Relaxed structures from a DFT study of the 180° domain wall on (11-20) in wurtzite Al0.750In0.250N

They can include metastable forms and reference structures, such as a clean host or a free molecule. Learned potentials proposed many of the starting structures, and made any amorphous part.

The alloy with the wall at one place (90 Al, 30 In and 120 N atoms), relaxed in r2SCAN+rVV10:
240
Lattice="10.3398 0 -0.0147 0 11.1057 -0.0028 -0.0345 2.7695 24.1279" pbc="T T T"
N 8.11 3.014 0.841
Al 10.087 3.083 0.836
Al 7.495 4.818 0.807
N 0.327 4.871 0.82
Al 10.249 8.584 0.804
N 2.842 8.652 0.836
N 5.556 10.196 0.834
Al 2.236 10.453 0.811
In 7.73 10.498 0.826
N 2.688 3.071 0.852
Al 2.232 4.879 0.871
N 5.592 5.107 0.918
Al 4.756 8.557 0.877
N 8.389 8.569 0.891
N 0.306 10.47 0.852
In 4.88 3.157 0.982
N 8.258 5.727 2.246
N 0.474 7.565 2.306
N 2.736 0.32 2.354
Al 10.119 0.34 2.448
Al 2.202 2.14 2.405
N 0.307 2.168 2.426
N 2.863 5.806 2.424
Al 4.769 5.846 2.414
Al 10.122 5.79 2.356
In 7.365 7.64 2.417
Al 2.351 7.678 2.389
In 4.873 11.34 2.447
Al 7.589 2.121 2.49
N 5.235 7.671 2.464
N 8.212 0.35 2.63
N 5.703 2.157 2.625
N 5.37 4.798 3.834
N 2.94 8.737 3.901
N 2.902 3.018 3.974
Al 10.095 3.033 4.032
Al 2.236 4.825 3.973
N 0.294 4.889 4.026
In 7.497 4.866 4.025
Al 4.866 8.649 4.043
In 10.066 8.635 3.977
Al 2.305 10.549 3.983
N 8.219 2.894 4.09
Al 4.857 3.019 4.056
N 7.97 8.701 4.146
Al 7.477 10.506 4.123
N 0.421 10.656 4.064
N 5.577 10.394 4.213
N 5.582 7.718 5.512
N 3.034 11.505 5.463
N 0.396 2.144 5.626
Al 7.49 2.121 5.644
Al 2.325 2.161 5.596
N 5.536 2.17 5.625
N 2.742 5.566 5.604
In 4.862 5.742 5.637
In 2.262 7.628 5.617
N 8.111 11.443 5.64
Al 4.942 11.467 5.626
Al 10.023 11.457 5.604
Al 10.028 5.772 5.667
Al 7.487 7.724 5.656
N 8.113 5.903 5.806
N 0.16 7.58 5.788
N 8.072 8.761 7.113
Al 4.902 2.971 7.241
N 8.144 2.997 7.222
Al 10.074 2.997 7.19
Al 2.188 4.801 7.218
Al 9.976 8.633 7.229
N 0.136 10.469 7.187
In 2.266 10.569 7.233
Al 7.515 10.575 7.204
N 5.591 10.739 7.235
N 2.952 3.011 7.25
N 5.675 4.671 7.257
N 0.275 4.83 7.26
Al 7.553 4.814 7.279
In 4.943 8.724 7.267
N 2.842 8.565 7.388
N 0.452 2.016 8.681
N 2.728 5.878 8.662
N 5.511 2.146 8.846
Al 7.437 2.135 8.793
Al 10.031 5.822 8.812
N 0.244 7.699 8.832
Al 10.029 11.379 8.775
N 8.113 11.451 8.785
Al 2.367 2.085 8.857
N 8.119 5.633 8.889
In 4.851 5.75 8.867
Al 2.184 7.682 8.866
In 7.563 7.684 8.852
Al 4.945 11.439 8.857
N 5.468 7.722 9.031
N 3.046 11.441 9.016
N 5.619 10.336 10.26
Al 7.529 10.532 10.333
N 7.918 3.04 10.376
In 10.03 3.007 10.416
N 2.848 8.619 10.445
Al 10.14 8.658 10.434
N 0.385 10.491 10.355
N 2.984 2.86 10.498
Al 4.911 3.019 10.451
Al 7.436 4.835 10.494
In 2.284 4.868 10.491
N 0.198 5.055 10.453
Al 4.782 8.627 10.473
N 8.287 8.838 10.474
Al 2.284 10.469 10.473
N 5.502 4.828 10.68
N 8.177 11.54 11.772
N 5.609 2.135 11.9
Al 10.107 11.376 11.919
Al 7.489 2.144 11.954
N 8.134 5.671 12.037
Al 10.044 5.888 12.025
In 7.44 7.646 11.976
N 0.357 7.665 11.981
Al 2.309 7.694 12.032
In 4.953 11.299 12.012
Al 2.307 2.035 12.102
Al 4.79 5.909 12.084
N 5.242 7.727 12.061
N 2.768 11.314 12.102
N 0.406 2.024 12.181
N 2.89 5.941 12.176
N 10.2 10.323 13.486
N 7.726 3.021 13.63
Al 0.473 8.579 13.636
In 8.027 10.518 13.62
Al 0.436 3.116 13.736
N 2.412 3.095 13.741
In 5.532 3.118 13.747
Al 8.244 4.795 13.709
N 10.188 4.904 13.678
N 4.864 5.077 13.739
N 2.4 8.594 13.712
Al 2.965 4.931 13.776
Al 5.424 8.561 13.78
N 7.28 8.618 13.808
Al 2.977 10.39 13.752
N 4.883 10.336 13.901
N 10.238 7.571 15.092
In 0.422 11.445 15.216
Al 2.981 2.144 15.315
Al 8.152 2.231 15.288
N 10.055 2.342 15.296
N 7.454 5.539 15.289
Al 0.451 5.781 15.267
N 2.348 5.833 15.334
Al 5.535 5.791 15.288
In 8.134 7.546 15.344
N 4.936 7.611 15.34
Al 3.013 7.65 15.261
N 2.54 11.416 15.262
Al 5.484 11.39 15.336
N 7.367 11.636 15.272
N 4.856 2.043 15.428
N 4.83 4.747 16.696
N 2.537 8.719 16.741
N 2.295 3.032 16.868
Al 5.543 3.006 16.882
Al 0.378 3.091 16.919
N 7.497 3.05 16.921
Al 2.922 4.824 16.861
Al 8.196 4.826 16.896
N 10.114 4.916 16.861
In 0.428 8.591 16.905
Al 5.517 8.603 16.887
Al 3.061 10.523 16.853
N 5.004 10.469 16.923
In 8.019 10.501 16.938
N 10.114 10.573 17.009
N 7.422 8.473 17.116
N 2.286 11.499 18.304
N 4.894 2.15 18.445
In 5.613 5.711 18.404
N 4.982 7.692 18.394
Al 2.945 2.167 18.454
Al 8.118 2.185 18.52
N 10.061 2.182 18.493
N 2.252 5.574 18.48
Al 0.347 5.732 18.528
N 7.755 5.773 18.507
In 2.9 7.598 18.533
Al 0.391 11.479 18.512
Al 5.556 11.466 18.47
Al 8.227 7.619 18.587
N 10.126 7.555 18.651
N 7.454 11.531 18.686
N 4.945 10.552 19.928
Al 5.506 3.025 20.018
Al 0.374 3.037 20.1
N 2.266 2.989 20.074
N 7.481 3.104 20.075
N 4.757 4.736 20.061
Al 2.865 4.806 20.113
Al 8.229 4.861 20.102
N 10.133 4.851 20.128
In 5.665 8.621 20.127
In 2.86 10.491 20.094
Al 8.246 10.528 20.084
N 10.181 10.504 20.094
Al 0.303 8.588 20.195
N 7.817 8.636 20.156
N 2.173 8.503 20.3
N 4.717 13.302 21.484
N 7.67 11.505 21.579
Al 8.205 13.303 21.616
Al 0.378 5.811 21.719
N 2.285 5.794 21.7
In 5.562 5.827 21.688
N 7.714 5.822 21.657
Al 8.246 7.625 21.716
Al 0.401 11.419 21.738
In 5.539 11.399 21.738
N 10.116 13.247 21.682
Al 2.854 13.272 21.698
Al 2.875 7.634 21.807
N 10.126 7.65 21.775
N 4.75 7.771 21.854
N 2.286 11.489 21.883
N 7.635 3.178 23.099
In 5.448 3.037 23.235
Al 8.231 4.918 23.25
N 7.41 8.37 23.205
In 8.175 10.315 23.228
Al 0.345 3.078 23.278
N 2.272 3.071 23.282
Al 2.798 4.889 23.308
N 4.67 4.916 23.319
N 10.144 4.897 23.291
Al 0.435 8.592 23.302
Al 5.488 8.611 23.342
N 0.01 10.415 23.283
Al 2.854 10.411 23.332
N 2.334 8.582 23.357
N 4.812 10.338 23.42

The alloy with the wall at one place (90 Al, 30 In and 120 N atoms), relaxed in r2SCAN+rVV10:
240
Lattice="10.3398 0 -0.015 0 11.1057 0.0009 -0.0354 2.7776 24.1286" pbc="T T T"
N 0.46 10.327 0.723
N 2.779 3.079 0.785
N 8.056 3.061 0.846
N 0.308 4.886 0.803
N 2.914 8.622 0.823
Al 10.242 8.553 0.797
Al 2.359 10.427 0.804
In 7.59 10.476 0.829
In 4.977 3.148 0.861
Al 10.043 3.108 0.863
Al 2.237 4.879 0.881
Al 7.524 4.861 0.854
N 5.617 5.132 0.885
Al 4.808 8.589 0.859
N 8.371 8.587 0.973
N 5.389 10.344 0.973
N 0.482 7.528 2.288
N 2.875 0.345 2.357
In 10.213 0.351 2.403
Al 2.309 2.199 2.393
N 8.231 5.61 2.429
Al 4.83 5.818 2.403
Al 10.114 5.761 2.39
Al 2.367 7.637 2.36
N 5.269 7.658 2.423
Al 4.806 11.381 2.421
N 8.126 0.497 2.471
N 5.576 2.002 2.542
Al 7.486 2.207 2.468
N 0.425 2.391 2.461
N 2.912 5.773 2.453
In 7.396 7.55 2.48
N 5.618 4.764 3.775
N 2.904 8.679 3.894
Al 4.909 3.014 3.991
N 2.966 3.051 3.991
Al 2.255 4.83 4.009
Al 7.531 4.834 4.006
Al 4.808 8.641 3.972
In 10.139 8.589 4.009
Al 2.403 10.539 4.002
N 5.253 10.474 4.003
N 8.148 3.052 4.057
Al 10.075 3.103 4.056
N 0.334 4.923 4.061
In 7.385 10.521 4.101
N 8.054 8.549 4.197
N 0.527 10.573 4.239
N 5.601 7.733 5.428
In 4.923 5.736 5.518
N 3.006 11.524 5.517
N 0.397 2.179 5.643
Al 2.33 2.189 5.604
N 5.543 2.175 5.573
Al 7.498 2.197 5.636
N 2.8 5.566 5.643
N 8.063 5.787 5.614
In 2.255 7.606 5.646
Al 4.891 11.485 5.557
Al 10.004 5.761 5.658
Al 7.503 7.637 5.691
Al 10.067 11.472 5.674
N 8.188 11.553 5.753
N 0.144 7.557 5.854
N 5.674 10.618 7.017
Al 4.913 3.037 7.16
N 8.164 3.093 7.165
Al 10.06 3.052 7.201
N 5.657 4.752 7.21
Al 7.541 4.877 7.222
In 4.995 8.643 7.231
In 2.212 10.5 7.214
Al 7.567 10.535 7.205
N 2.944 3.026 7.261
Al 2.209 4.816 7.265
N 0.294 4.864 7.261
N 8.009 8.618 7.291
Al 9.935 8.591 7.303
N 0.09 10.444 7.256
N 2.887 8.511 7.432
N 5.682 2.224 8.646
Al 7.561 2.201 8.723
N 8.13 11.5 8.733
N 0.315 2.131 8.788
In 4.837 5.832 8.835
N 8.125 5.848 8.775
Al 10.041 5.836 8.814
In 4.864 11.415 8.812
Al 10.021 11.415 8.83
Al 2.21 2.176 8.855
N 2.689 5.793 8.858
Al 2.166 7.636 8.909
Al 7.513 7.642 8.88
N 0.278 7.672 8.865
N 2.751 11.504 9.007
N 5.634 7.783 9.062
N 8.227 3.168 10.191
Al 10.135 3.099 10.337
In 4.873 3.033 10.397
N 2.666 3.095 10.449
N 0.253 4.935 10.428
N 5.746 4.884 10.446
Al 7.62 4.92 10.369
N 8.212 8.417 10.417
N 2.761 8.591 10.425
Al 10.095 8.602 10.422
N 0.264 10.443 10.388
Al 2.226 10.415 10.438
In 7.455 10.355 10.378
Al 2.157 4.898 10.452
Al 4.712 8.629 10.459
N 5.273 10.354 10.568
N -0.006 2.14 12.047
Al 0.434 11.392 12.046
Al 2.796 2.076 12.098
In 8.142 2.206 12.064
N 7.818 5.772 12.101
Al 0.352 5.854 12.118
N 2.305 5.853 12.109
Al 8.267 7.581 12.084
Al 2.87 7.669 12.118
N 10.195 7.669 12.114
N 4.748 7.83 12.121
N 2.332 11.334 12.09
N 7.262 11.475 12.127
N 4.687 1.906 12.152
In 5.615 5.954 12.211
Al 5.403 11.322 12.155
N 7.333 8.441 13.479
N 10.181 10.355 13.475
Al 5.442 8.61 13.646
Al 2.988 10.455 13.64
In 5.5 3.022 13.724
Al 0.411 3.109 13.67
N 2.323 3.082 13.663
Al 2.874 4.916 13.678
Al 8.232 4.909 13.733
N 10.149 4.931 13.688
Al 0.474 8.589 13.652
N 2.361 8.627 13.694
In 8.074 10.418 13.699
N 7.613 3.161 13.846
N 4.737 4.96 13.831
N 4.921 10.439 13.758
N 4.845 7.569 15.121
N 2.453 11.501 15.104
Al 2.96 2.194 15.247
Al 2.918 7.612 15.234
N 10.285 7.688 15.245
N 10.019 2.334 15.251
N 7.409 5.662 15.295
Al 0.421 5.831 15.287
N 2.312 5.815 15.271
Al 5.477 5.792 15.314
In 8.156 7.642 15.276
In 0.351 11.428 15.259
Al 5.542 11.419 15.317
Al 8.132 2.207 15.373
N 4.858 2.072 15.507
N 7.498 11.494 15.455
N 2.225 3.18 16.693
Al 0.331 3.15 16.846
Al 2.935 4.934 16.848
N 10.048 4.971 16.841
N 4.994 10.5 16.803
Al 5.581 3.133 16.897
N 7.517 3.115 16.924
N 4.88 4.913 16.891
Al 8.108 4.911 16.894
N 2.289 8.368 16.864
Al 0.39 8.53 16.923
In 5.553 8.505 16.88
In 2.903 10.404 16.866
Al 8.2 10.504 16.943
N 10.117 10.356 17.017
N 7.677 8.692 17.079
N 10.128 2.165 18.43
N 7.702 11.54 18.391
In 2.913 2.241 18.471
Al 8.182 2.232 18.473
N 5.025 2.411 18.497
N 2.293 5.736 18.504
Al 5.514 5.748 18.492
Al 0.363 5.786 18.46
N 7.466 5.838 18.462
N 4.739 7.443 18.511
Al 2.863 7.57 18.482
Al 8.227 7.612 18.527
N 10.141 7.624 18.507
Al 0.36 11.409 18.529
In 5.58 11.497 18.534
N 2.235 11.361 18.621
N 9.968 4.816 19.899
Al 8.082 4.906 20.044
N 2.292 8.643 19.96
Al 0.322 3.059 20.068
Al 5.578 3.121 20.099
N 7.513 3.091 20.061
Al 2.98 4.884 20.107
N 4.948 4.922 20.121
N 7.672 8.42 20.116
In 5.546 8.544 20.11
Al 0.394 8.628 20.081
N -0.03 10.49 20.141
Al 2.864 10.463 20.133
In 8.198 10.472 20.12
N 2.204 3.162 20.242
N 4.763 10.496 20.222
N 4.767 13.17 21.461
Al 8.139 13.319 21.635
N 2.396 5.676 21.689
In 0.301 5.786 21.694
Al 5.609 5.82 21.7
N 7.572 5.802 21.692
Al 8.18 7.622 21.733
N 10.09 7.853 21.707
Al 0.459 11.419 21.719
N 2.352 11.407 21.737
Al 5.418 11.424 21.706
N 7.304 11.623 21.678
Al 2.887 13.247 21.672
N 10.081 13.229 21.655
In 2.969 7.687 21.763
N 5.072 7.594 21.924
N 7.553 3.162 23.114
N 4.809 4.979 23.134
In 5.378 3.008 23.225
In 8.104 10.454 23.235
N 10.28 10.487 23.241
Al 0.395 3.021 23.263
N 2.366 3.053 23.271
Al 2.92 4.867 23.274
Al 8.137 4.892 23.297
N 7.516 8.454 23.27
Al 0.396 8.686 23.309
Al 5.605 8.678 23.324
Al 2.933 10.479 23.3
N 4.921 10.469 23.292
N 10.041 4.763 23.456
N 2.299 8.735 23.465

The alloy with the wall at one place (90 Al, 30 In and 120 N atoms), relaxed in r2SCAN+rVV10:
240
Lattice="10.3399 0 0 0 11.1057 0 -0.0705 2.7796 24.1282" pbc="T T T"
N 0.461 10.329 0.723
N 2.781 3.081 0.784
N 8.06 3.065 0.843
N 0.31 4.89 0.804
N 2.915 8.624 0.824
Al 10.244 8.555 0.813
Al 2.361 10.428 0.806
In 7.592 10.478 0.827
Al 10.046 3.111 0.879
In 4.978 3.152 0.856
Al 2.239 4.882 0.882
Al 7.527 4.865 0.854
N 5.619 5.134 0.883
Al 4.809 8.592 0.856
N 8.372 8.589 0.973
N 5.39 10.347 0.969
N 0.483 7.534 2.291
N 2.875 0.348 2.36
Al 4.805 0.278 2.416
In 10.214 0.355 2.418
Al 2.309 2.202 2.393
N 8.232 5.616 2.429
Al 4.831 5.822 2.4
Al 10.115 5.766 2.405
Al 2.367 7.64 2.363
N 5.271 7.661 2.416
N 8.128 0.502 2.466
N 5.578 2.005 2.534
Al 7.488 2.212 2.465
N 0.426 2.396 2.463
N 2.913 5.776 2.453
In 7.398 7.556 2.483
N 5.619 4.767 3.77
N 2.904 8.68 3.9
Al 4.91 3.017 3.982
N 2.967 3.056 3.991
Al 2.257 4.837 4.012
Al 7.532 4.84 4.006
Al 4.809 8.643 3.965
In 10.141 8.595 4.029
Al 2.405 10.541 4.01
N 5.252 10.476 3.997
N 8.15 3.06 4.055
Al 10.077 3.11 4.073
N 0.335 4.932 4.061
In 7.384 10.529 4.096
N 8.056 8.557 4.199
N 0.53 10.578 4.237
N 5.603 7.734 5.413
In 4.927 5.739 5.512
N 3.005 11.525 5.529
N 0.398 2.188 5.645
Al 2.327 2.19 5.601
N 5.546 2.175 5.555
Al 7.502 2.203 5.631
N 2.803 5.572 5.648
N 8.059 5.796 5.616
Al 4.889 11.49 5.551
Al 9.997 5.773 5.668
In 2.248 7.612 5.656
Al 7.504 7.647 5.694
Al 10.077 11.48 5.686
N 8.196 11.558 5.743
N 0.139 7.569 5.866
N 5.686 10.605 6.992
Al 4.888 3.03 7.134
N 8.18 3.107 7.161
Al 10.07 3.063 7.229
N 5.67 4.729 7.198
N 0.288 4.872 7.245
Al 7.551 4.883 7.232
In 4.954 8.656 7.196
Al 7.57 10.534 7.192
N 2.938 3.035 7.255
Al 2.191 4.822 7.271
N 8.022 8.631 7.301
Al 9.937 8.613 7.337
N 0.109 10.465 7.26
In 2.231 10.523 7.263
N 2.862 8.522 7.453
N 5.657 2.204 8.572
Al 7.538 2.209 8.674
N 8.122 11.537 8.682
N 0.33 2.153 8.797
Al 2.27 2.154 8.847
In 4.813 5.819 8.763
N 8.142 5.849 8.777
Al 10.092 5.862 8.8
Al 7.495 7.614 8.845
In 4.988 11.386 8.828
Al 10.038 11.472 8.81
N 2.608 5.796 8.852
Al 2.153 7.622 8.909
N 0.229 7.699 8.883
N 5.613 7.714 8.925
N 2.822 11.501 9.04
N 7.68 3.193 10.278
Al 8.278 4.923 10.447
N 10.255 10.488 10.439
In 5.486 3.036 10.475
Al 0.434 3.1 10.477
N 2.336 3.083 10.509
N 10.197 4.912 10.49
N 2.297 8.599 10.541
Al 0.381 8.653 10.535
In 8.06 10.401 10.46
Al 2.809 4.903 10.559
N 4.672 4.905 10.62
N 7.52 8.393 10.562
Al 5.583 8.568 10.575
N 4.892 10.288 10.635
Al 2.956 10.381 10.557
In 8.239 2.184 12.037
Al 0.503 11.358 12.008
N 4.725 1.913 12.08
N 0.03 2.117 12.077
Al 2.852 2.094 12.068
N 7.756 5.751 12.086
Al 0.375 5.852 12.084
N 2.281 5.871 12.122
Al 8.216 7.595 12.079
Al 2.917 7.69 12.083
N 10.123 7.681 12.09
N 4.795 7.828 12.08
N 2.383 11.332 12.089
Al 5.41 11.297 12.128
N 7.25 11.455 12.06
In 5.611 5.894 12.173
N 7.337 8.439 13.525
N 10.199 10.353 13.477
Al 0.471 8.578 13.643
In 5.509 3.004 13.717
Al 0.436 3.109 13.689
N 2.352 3.076 13.66
Al 2.885 4.919 13.69
Al 8.226 4.888 13.732
N 10.147 4.933 13.688
N 2.374 8.616 13.688
Al 5.445 8.593 13.659
Al 3.002 10.45 13.662
In 8.074 10.423 13.683
N 7.629 3.129 13.823
N 4.75 4.947 13.844
N 4.939 10.438 13.759
N 4.841 7.558 15.125
N 2.461 11.498 15.114
Al 2.972 2.19 15.249
Al 2.917 7.606 15.233
In 0.358 11.42 15.249
N 10.033 2.332 15.271
N 7.416 5.648 15.292
Al 0.423 5.825 15.28
N 2.313 5.808 15.277
Al 5.484 5.783 15.315
In 8.167 7.629 15.292
N -0.044 7.683 15.254
Al 5.555 11.411 15.316
Al 8.144 2.203 15.366
N 7.513 11.488 15.446
N 4.871 2.063 15.503
N 2.235 3.176 16.695
Al 0.341 3.146 16.85
N 5.003 10.494 16.803
Al 5.589 3.129 16.895
N 7.525 3.108 16.92
Al 2.943 4.93 16.851
N 4.888 4.908 16.895
Al 8.116 4.903 16.894
N 10.054 4.966 16.854
N 2.295 8.364 16.866
Al 0.398 8.526 16.921
In 5.559 8.498 16.878
In 2.911 10.398 16.872
Al 8.21 10.498 16.939
N 10.126 10.352 17.028
N 7.683 8.688 17.086
N 10.135 2.162 18.446
N 7.71 11.536 18.387
In 2.92 2.238 18.473
Al 8.189 2.228 18.47
N 5.033 2.406 18.494
N 2.299 5.733 18.506
Al 5.521 5.744 18.492
Al 0.369 5.783 18.459
N 7.473 5.834 18.461
N 4.745 7.439 18.512
Al 2.869 7.566 18.483
Al 8.233 7.608 18.531
N 10.147 7.621 18.521
Al 0.366 11.405 18.527
In 5.589 11.492 18.533
N 2.24 11.359 18.623
N 9.973 4.814 19.913
Al 8.087 4.904 20.043
N 2.298 8.641 19.96
Al 0.328 3.057 20.069
Al 5.584 3.118 20.097
N 7.519 3.088 20.058
Al 2.985 4.882 20.108
N 4.954 4.919 20.122
N 7.677 8.418 20.118
In 5.551 8.542 20.11
Al 0.399 8.627 20.08
N -0.025 10.488 20.14
Al 2.87 10.461 20.134
In 8.204 10.47 20.119
N 2.21 3.161 20.242
N 4.769 10.495 20.221
N 4.771 13.168 21.459
Al 8.144 13.319 21.634
N 2.4 5.675 21.689
In 0.305 5.786 21.693
Al 5.614 5.82 21.699
N 7.577 5.802 21.691
Al 8.184 7.622 21.734
N 10.095 7.853 21.723
Al 0.463 11.418 21.719
N 2.356 11.406 21.737
Al 5.422 11.423 21.705
N 7.309 11.623 21.676
Al 2.892 13.246 21.673
N 10.085 13.228 21.67
In 2.973 7.686 21.764
N 5.076 7.593 21.924
N 7.557 3.162 23.111
N 4.811 4.979 23.131
In 5.383 3.009 23.222
In 8.108 10.456 23.235
Al 0.399 3.022 23.263
N 2.369 3.053 23.272
Al 2.923 4.867 23.274
Al 8.142 4.893 23.297
N 7.519 8.456 23.269
Al 0.399 8.687 23.309
Al 5.608 8.679 23.322
N -0.056 10.488 23.256
Al 2.935 10.479 23.301
N 4.923 10.47 23.29
N 10.046 4.765 23.472
N 2.302 8.735 23.465

The alloy with the wall at one place (90 Al, 30 In and 120 N atoms), relaxed in r2SCAN+rVV10:
240
Lattice="10.3399 0 0 0 11.1057 0 -0.0705 2.7796 24.1282" pbc="T T T"
N 0.467 10.327 0.728
N 2.787 3.081 0.791
N 8.065 3.063 0.849
N 0.317 4.888 0.81
N 2.922 8.623 0.829
Al 10.249 8.553 0.817
Al 2.367 10.427 0.81
In 7.598 10.476 0.831
Al 10.051 3.109 0.884
In 4.984 3.15 0.865
Al 2.245 4.881 0.887
Al 7.532 4.863 0.859
N 5.624 5.133 0.889
Al 4.815 8.591 0.862
N 8.378 8.587 0.976
N 5.396 10.346 0.976
N 0.49 7.53 2.294
N 2.883 0.347 2.362
In 10.22 0.352 2.423
Al 2.316 2.2 2.398
N 8.239 5.613 2.433
Al 4.838 5.821 2.406
Al 10.122 5.763 2.411
Al 2.374 7.638 2.366
N 5.278 7.66 2.424
Al 4.813 11.383 2.422
N 8.134 0.5 2.471
N 5.583 2.004 2.545
Al 7.494 2.209 2.47
N 0.432 2.392 2.467
N 2.92 5.775 2.459
In 7.404 7.552 2.485
N 5.626 4.767 3.778
N 2.912 8.68 3.901
Al 4.916 3.018 3.993
N 2.973 3.054 3.997
Al 2.263 4.833 4.016
Al 7.539 4.837 4.009
Al 4.817 8.644 3.972
In 10.149 8.591 4.031
Al 2.411 10.541 4.008
N 5.261 10.476 4.004
N 8.155 3.055 4.059
Al 10.083 3.105 4.076
N 0.343 4.926 4.066
In 7.393 10.523 4.1
N 8.065 8.552 4.2
N 0.536 10.575 4.242
N 5.613 7.736 5.422
In 4.93 5.742 5.518
N 3.013 11.526 5.524
N 0.404 2.181 5.649
Al 2.336 2.191 5.608
N 5.55 2.179 5.573
Al 7.505 2.199 5.636
N 8.072 5.79 5.617
Al 4.898 11.489 5.556
N 2.808 5.568 5.652
Al 10.012 5.763 5.678
In 2.263 7.609 5.656
Al 7.515 7.641 5.695
Al 10.076 11.475 5.692
N 8.198 11.556 5.747
N 0.154 7.558 5.861
N 5.684 10.624 7.014
Al 4.919 3.04 7.16
N 8.17 3.098 7.163
Al 10.064 3.052 7.225
N 5.664 4.754 7.208
Al 7.548 4.881 7.224
In 5 8.651 7.219
In 2.221 10.505 7.226
Al 7.58 10.54 7.202
N 2.946 3.028 7.268
Al 2.214 4.82 7.276
N 0.299 4.865 7.267
N 8.028 8.625 7.293
Al 9.953 8.593 7.329
N 0.102 10.447 7.257
N 2.894 8.515 7.445
N 5.68 2.243 8.651
Al 7.562 2.21 8.717
N 8.136 11.504 8.721
N 0.308 2.132 8.803
Al 2.202 2.171 8.85
In 4.855 5.829 8.832
Al 10.046 5.837 8.829
N 8.125 5.851 8.777
In 4.876 11.427 8.802
Al 10.031 11.405 8.848
N 2.692 5.788 8.874
Al 2.188 7.642 8.926
N 0.285 7.678 8.883
Al 7.532 7.651 8.875
N 5.65 7.787 9.026
N 2.76 11.503 9.019
N 8.22 3.19 10.2
In 4.802 3.029 10.4
Al 10.095 3.081 10.388
Al 7.601 4.952 10.393
N 0.328 10.419 10.396
In 7.431 10.368 10.38
N 2.658 3.088 10.461
N 0.239 4.934 10.451
Al 2.127 4.912 10.488
N 5.745 4.884 10.492
N 8.197 8.397 10.469
N 2.854 8.576 10.474
Al 4.781 8.615 10.476
Al 10.071 8.574 10.486
Al 2.242 10.436 10.49
N 5.32 10.378 10.577
In 7.608 2.211 11.946
N 8.3 11.406 11.921
N 5.448 1.898 12.031
N 0.277 2.132 12.005
Al 2.202 2.088 12.034
N 2.681 5.81 12.05
N 8.082 5.833 12.046
Al 10.029 5.879 12.031
Al 2.242 7.637 12.023
Al 7.418 7.613 11.989
N 0.329 7.654 12.037
N 5.496 7.847 11.982
N 2.826 11.378 12.045
Al 10.146 11.373 11.957
In 4.882 5.886 12.081
Al 4.765 11.322 12.07
N 10.285 10.334 13.531
N 7.389 8.511 13.63
Al 0.355 3.124 13.685
N 2.31 3.061 13.68
Al 2.835 4.876 13.729
Al 8.187 4.908 13.738
N 10.127 4.94 13.707
Al 0.495 8.589 13.688
N 2.417 8.596 13.685
Al 5.499 8.633 13.677
Al 2.967 10.417 13.694
In 8.096 10.446 13.728
In 5.465 3.028 13.785
N 7.627 3.156 13.832
N 4.934 10.444 13.751
N 4.708 4.927 13.914
N 4.851 7.564 15.105
N 2.459 11.488 15.129
Al 2.935 7.596 15.225
Al 2.95 2.179 15.257
N 10.019 2.333 15.28
N 7.411 5.665 15.304
Al 0.417 5.825 15.283
N 2.299 5.808 15.284
Al 5.494 5.798 15.322
In 8.202 7.628 15.319
N -0.024 7.679 15.271
In 0.363 11.433 15.272
Al 5.545 11.411 15.309
Al 8.135 2.22 15.362
N 4.844 2.052 15.534
N 7.496 11.514 15.456
N 2.228 3.177 16.701
N 5.008 10.489 16.8
Al 5.583 3.133 16.91
N 7.518 3.116 16.926
Al 0.334 3.15 16.856
Al 2.942 4.931 16.858
N 4.888 4.915 16.903
Al 8.112 4.908 16.902
N 10.05 4.969 16.862
N 2.307 8.359 16.864
Al 0.41 8.528 16.933
In 5.567 8.494 16.875
In 2.918 10.393 16.887
Al 8.207 10.504 16.948
N 10.125 10.352 17.043
N 7.685 8.694 17.102
N 7.708 11.542 18.393
In 2.918 2.239 18.478
Al 8.187 2.233 18.474
N 10.133 2.163 18.452
N 5.031 2.406 18.506
N 2.3 5.734 18.511
Al 5.523 5.747 18.501
Al 0.37 5.785 18.465
N 7.474 5.838 18.471
N 4.75 7.443 18.513
Al 2.875 7.566 18.486
Al 8.237 7.613 18.542
N 10.152 7.623 18.529
Al 0.367 11.406 18.536
In 5.587 11.492 18.532
N 2.241 11.36 18.631
N 9.976 4.815 19.92
N 2.302 8.642 19.964
Al 0.329 3.058 20.075
Al 5.586 3.119 20.106
N 7.52 3.091 20.065
Al 2.987 4.882 20.114
N 4.956 4.92 20.129
Al 8.09 4.906 20.05
N 7.681 8.42 20.13
In 5.556 8.543 20.113
Al 0.403 8.628 20.088
N -0.023 10.489 20.148
Al 2.873 10.462 20.141
In 8.205 10.473 20.122
N 2.211 3.162 20.249
N 4.773 10.496 20.225
N 4.774 13.169 21.467
Al 8.147 13.319 21.639
N 2.404 5.676 21.695
In 0.31 5.786 21.699
Al 5.618 5.821 21.706
N 7.581 5.803 21.698
Al 8.189 7.622 21.742
N 10.1 7.852 21.73
Al 0.467 11.418 21.726
N 2.36 11.406 21.743
Al 5.426 11.424 21.709
N 7.312 11.623 21.682
Al 2.895 13.246 21.678
N 10.089 13.228 21.677
In 2.978 7.687 21.768
N 5.08 7.594 21.928
N 7.561 3.162 23.117
N 4.816 4.979 23.139
In 5.387 3.01 23.229
In 8.114 10.455 23.238
Al 0.403 3.021 23.268
N 2.374 3.053 23.277
Al 2.928 4.867 23.28
Al 8.146 4.892 23.302
N 7.524 8.455 23.277
Al 0.405 8.686 23.315
Al 5.613 8.679 23.328
N -0.05 10.487 23.262
Al 2.941 10.479 23.306
N 4.928 10.47 23.295
N 10.05 4.763 23.477
N 2.307 8.735 23.471
